Relaxed crystal structures

HgSn3Se7 (R-3), relaxed in r2SCAN+rVV10:
{"group": "R-3", "cell": {"a": 10.3, "c": 19.125}, "sites": [["Hg", "6c", 0, 0, 0.0878], ["Sn", "18f", 0.2885, 0.8602, 0], ["Se", "18f", 0.2173, 0.2727, 0.9121], ["Se", "18f", 0.4755, 0.0991, 0.919], ["Se", "6c", 0, 0, 0.253]]}

CdSn3Se7 (R-3), relaxed in r2SCAN+rVV10:
{"group": "R-3", "cell": {"a": 10.313, "c": 19.023}, "sites": [["Cd", "6c", 0, 0, 0.1047], ["Sn", "18f", 0.2872, 0.8626, -0.0001], ["Se", "18f", 0.2168, 0.2726, 0.9115], ["Se", "18f", 0.4765, 0.1007, 0.9195], ["Se", "6c", 0, 0, 0.2535]]}

HgSn9Se18 (R-3m), relaxed in r2SCAN+rVV10:
{"group": "R-3m", "cell": {"a": 11.552, "c": 19.674}, "sites": [["Hg", "3a", 0, 0, 0], ["Sn", "3b", 0, 0, 0.5], ["Sn", "6c", 0, 0, 0.1787], ["Sn", "18g", 0.3343, 0, 0.5], ["Se", "18h", 0.1117, 0.8883, 0.0879], ["Se", "18h", 0.4443, 0.5557, 0.0866], ["Se", "18h", 0.7817, 0.2183, 0.0828]]}

HgSn9Se18 (R3m), relaxed in r2SCAN+rVV10:
{"group": "R3m", "cell": {"a": 11.574, "c": 20.982}, "sites": [["Hg", "3a", 0, 0, 0.1456], ["Sn", "9b", 0.2197, 0.7803, 0.0008], ["Sn", "9b", 0.5557, 0.4443, -0.0018], ["Sn", "9b", 0.8864, 0.1136, 0.9944], ["Se", "9b", 0.1103, 0.8897, 0.0733], ["Se", "9b", 0.4458, 0.5542, 0.0742], ["Se", "9b", 0.7785, 0.2215, 0.0728], ["Se", "3a", 0, 0, 0.9234], ["Se", "3a", 0, 0, 0.2653], ["Se", "3a", 0, 0, 0.5901], ["Se", "18c", 0.335, 0.0015, 0.9216]]}

HgSn9Se18 (R3m), relaxed in r2SCAN+rVV10:
{"group": "R3m", "cell": {"a": 11.624, "c": 19.566}, "sites": [["Hg", "3a", 0, 0, 0.0951], ["Sn", "3a", 0, 0, 0.309], ["Sn", "3a", 0, 0, 0.5042], ["Sn", "3a", 0, 0, 0.8312], ["Sn", "18c", 0.3339, 0.001, 0.5001], ["Se", "9b", 0.1258, 0.8742, 0.081], ["Se", "9b", 0.4452, 0.5548, 0.0872], ["Se", "9b", 0.7782, 0.2218, 0.0856], ["Se", "9b", 0.889, 0.111, 0.912], ["Se", "9b", 0.5554, 0.4446, 0.9148], ["Se", "9b", 0.2109, 0.7891, 0.916]]}

HgSn12Se24 (R-3), relaxed in r2SCAN+rVV10:
{"group": "R-3", "cell": {"a": 13.314, "c": 19.422}, "sites": [["Hg", "3a", 0, 0, 0], ["Sn", "3b", 0, 0, 0.5], ["Sn", "6c", 0, 0, 0.1805], ["Sn", "9d", 0.5, 0, 0.5], ["Sn", "18f", 0.1614, 0.8311, 0.4958], ["Se", "18f", 0.1655, 0.169, 0.0895], ["Se", "18f", 0.3319, -0.0006, 0.0856], ["Se", "18f", 0.5016, 0.8301, 0.0846], ["Se", "18f", 0.8387, 0.5071, 0.0799]]}

HgSn12Se24 (R-3), relaxed in PBEsol:
{"group": "R-3", "cell": {"a": 13.279, "c": 19.386}, "sites": [["Hg", "3a", 0, 0, 0], ["Sn", "3b", 0, 0, 0.5], ["Sn", "6c", 0, 0, 0.182], ["Sn", "9d", 0.5, 0, 0.5], ["Sn", "18f", 0.1594, 0.8298, 0.495], ["Se", "18f", 0.1619, 0.1665, 0.0902], ["Se", "18f", 0.3331, 0.0002, 0.0851], ["Se", "18f", 0.5023, 0.8288, 0.0837], ["Se", "18f", 0.8391, 0.5082, 0.0784]]}

HgSn13Se26 (R-3), relaxed in r2SCAN+rVV10:
{"group": "R-3", "cell": {"a": 13.86, "c": 19.204}, "sites": [["Hg", "3a", 0, 0, 0], ["Sn", "3b", 0, 0, 0.5], ["Sn", "18f", 0.2308, 0.9272, 0.4953], ["Sn", "18f", 0.5369, 0.1522, 0.5048], ["Se", "6c", 0, 0, 0.2516], ["Se", "18f", 0.2325, 0.9232, 0.2506], ["Se", "18f", 0.7687, 0.0811, 0.2502], ["Se", "18f", 0.5366, 0.1518, 0.2445], ["Se", "18f", 0.4582, 0.8457, 0.2496]]}

HgSn7Se14 (R-3), relaxed in r2SCAN+rVV10:
{"group": "R-3", "cell": {"a": 10.211, "c": 19.592}, "sites": [["Hg", "3a", 0, 0, 0], ["Sn", "3b", 0, 0, 0.5], ["Sn", "18f", 0.2776, 0.8518, 0.5006], ["Se", "6c", 0, 0, 0.2463], ["Se", "18f", 0.2874, 0.8565, 0.2481], ["Se", "18f", 0.7168, 0.1386, 0.2475]]}

HgSn13Se26 (P-1), relaxed in r2SCAN+rVV10:
{"group": "P-1", "cell": {"a": 13.895, "b": 13.84, "c": 9.149, "alpha": 59.43, "beta": 80.46, "gamma": 120.28}, "sites": [["Hg", "1a", 0, 0, 0], ["Sn", "1h", 0.5, 0.5, 0.5], ["Sn", "2i", 0.7937, 0.7103, 0.54], ["Sn", "2i", 0.8785, 0.0405, 0.5004], ["Sn", "2i", 0.9638, 0.3529, 0.4868], ["Sn", "2i", 0.2759, 0.5859, 0.4867], ["Sn", "2i", 0.3471, 0.8837, 0.5001], ["Sn", "2i", 0.4291, 0.1978, 0.4855], ["Se", "2i", 0.024, 0.0342, 0.2654], ["Se", "2i", 0.9439, 0.7201, 0.2751], ["Se", "2i", 0.7138, 0.8025, 0.2714], ["Se", "2i", 0.4224, 0.5902, 0.2412], ["Se", "2i", 0.3417, 0.2729, 0.2403], ["Se", "2i", 0.1032, 0.3521, 0.2404], ["Se", "2i", 0.1812, 0.6589, 0.2524], ["Se", "2i", 0.2574, 0.9576, 0.2578], ["Se", "2i", 0.4929, 0.8884, 0.255], ["Se", "2i", 0.5683, 0.1933, 0.2509], ["Se", "2i", 0.6463, 0.5029, 0.2567], ["Se", "2i", 0.792, 0.1127, 0.2586], ["Se", "2i", 0.8708, 0.4248, 0.2548]]}

HgSn9Se18 (C2/m), relaxed in r2SCAN+rVV10:
{"group": "C2/m", "cell": {"a": 20.023, "b": 11.545, "c": 13.256, "beta": 100.05}, "sites": [["Hg", "2a", 0, 0, 0], ["Hg", "2d", 0, 0.5, 0.5], ["Sn", "4i", 0.0299, 0, 0.2688], ["Sn", "4i", 0.3601, 0, 0.2468], ["Sn", "4i", 0.696, 0, 0.2461], ["Sn", "8j", 0.0302, 0.3335, 0.2502], ["Sn", "8j", 0.3588, 0.3368, 0.2508], ["Sn", "8j", 0.6963, 0.3313, 0.2568], ["Se", "4i", 0.1275, 0, 0.1379], ["Se", "4i", 0.4595, 0, 0.1303], ["Se", "4i", 0.7917, 0, 0.1266], ["Se", "8j", 0.1258, 0.331, 0.1299], ["Se", "8j", 0.4586, 0.3324, 0.1333], ["Se", "8j", 0.7908, 0.3335, 0.1301], ["Se", "4i", 0.2668, 0, 0.3744], ["Se", "4i", 0.6004, 0, 0.3712], ["Se", "4i", 0.9279, 0, 0.3781], ["Se", "8j", 0.2641, 0.3362, 0.374], ["Se", "8j", 0.5994, 0.3274, 0.3787], ["Se", "8j", 0.9308, 0.3328, 0.3703]]}

HgSn11Se22 (P-1), relaxed in r2SCAN+rVV10:
{"group": "P-1", "cell": {"a": 10.194, "b": 13.818, "c": 9.131, "alpha": 47.88, "beta": 76.65, "gamma": 87.25}, "sites": [["Hg", "1a", 0, 0, 0], ["Sn", "1g", 0, 0.5, 0.5], ["Sn", "2i", 0.9028, 0.7555, 0.5399], ["Sn", "2i", 0.1906, 0.9506, 0.5029], ["Sn", "2i", 0.2733, 0.6734, 0.5195], ["Sn", "2i", 0.3658, 0.4182, 0.4851], ["Sn", "2i", 0.4569, 0.1437, 0.4819], ["Se", "2i", 0.0123, 0.026, 0.2667], ["Se", "2i", 0.1045, 0.7521, 0.2748], ["Se", "2i", 0.7356, 0.8388, 0.2791], ["Se", "2i", 0.1967, 0.4974, 0.2418], ["Se", "2i", 0.2913, 0.2144, 0.2405], ["Se", "2i", 0.9191, 0.3098, 0.2388], ["Se", "2i", 0.3799, 0.9315, 0.2683], ["Se", "2i", 0.4681, 0.6698, 0.2623], ["Se", "2i", 0.5597, 0.4022, 0.2411], ["Se", "2i", 0.6482, 0.118, 0.2545], ["Se", "2i", 0.8301, 0.5808, 0.2565]]}

HgSn13Se26 (P-1), relaxed in r2SCAN+rVV10:
{"group": "P-1", "cell": {"a": 13.857, "b": 13.857, "c": 8.705, "alpha": 93.33, "beta": 123.57, "gamma": 119.92}, "sites": [["Hg", "1a", 0, 0, 0], ["Sn", "1h", 0.5, 0.5, 0.5], ["Sn", "2i", 0.568, 0.8027, 0.4866], ["Sn", "2i", 0.6443, 0.115, 0.4839], ["Sn", "2i", 0.731, 0.4244, 0.4976], ["Sn", "2i", 0.803, 0.7261, 0.4859], ["Sn", "2i", 0.8802, 0.0395, 0.4988], ["Sn", "2i", 0.9602, 0.3465, 0.4996], ["Se", "2i", 0.2558, 0.2546, 0.2622], ["Se", "2i", 0.1825, 0.9447, 0.2622], ["Se", "2i", 0.9456, 0.0234, 0.26], ["Se", "2i", 0.3249, 0.558, 0.2515], ["Se", "2i", 0.4015, 0.8645, 0.2506], ["Se", "2i", 0.4778, 0.1761, 0.2505], ["Se", "2i", 0.5583, 0.4812, 0.2485], ["Se", "2i", 0.6348, 0.7893, 0.251], ["Se", "2i", 0.7116, 0.098, 0.248], ["Se", "2i", 0.7906, 0.4061, 0.2528], ["Se", "2i", 0.8687, 0.7129, 0.2505], ["Se", "2i", 0.0235, 0.328, 0.2589], ["Se", "2i", 0.1021, 0.6375, 0.2591]]}
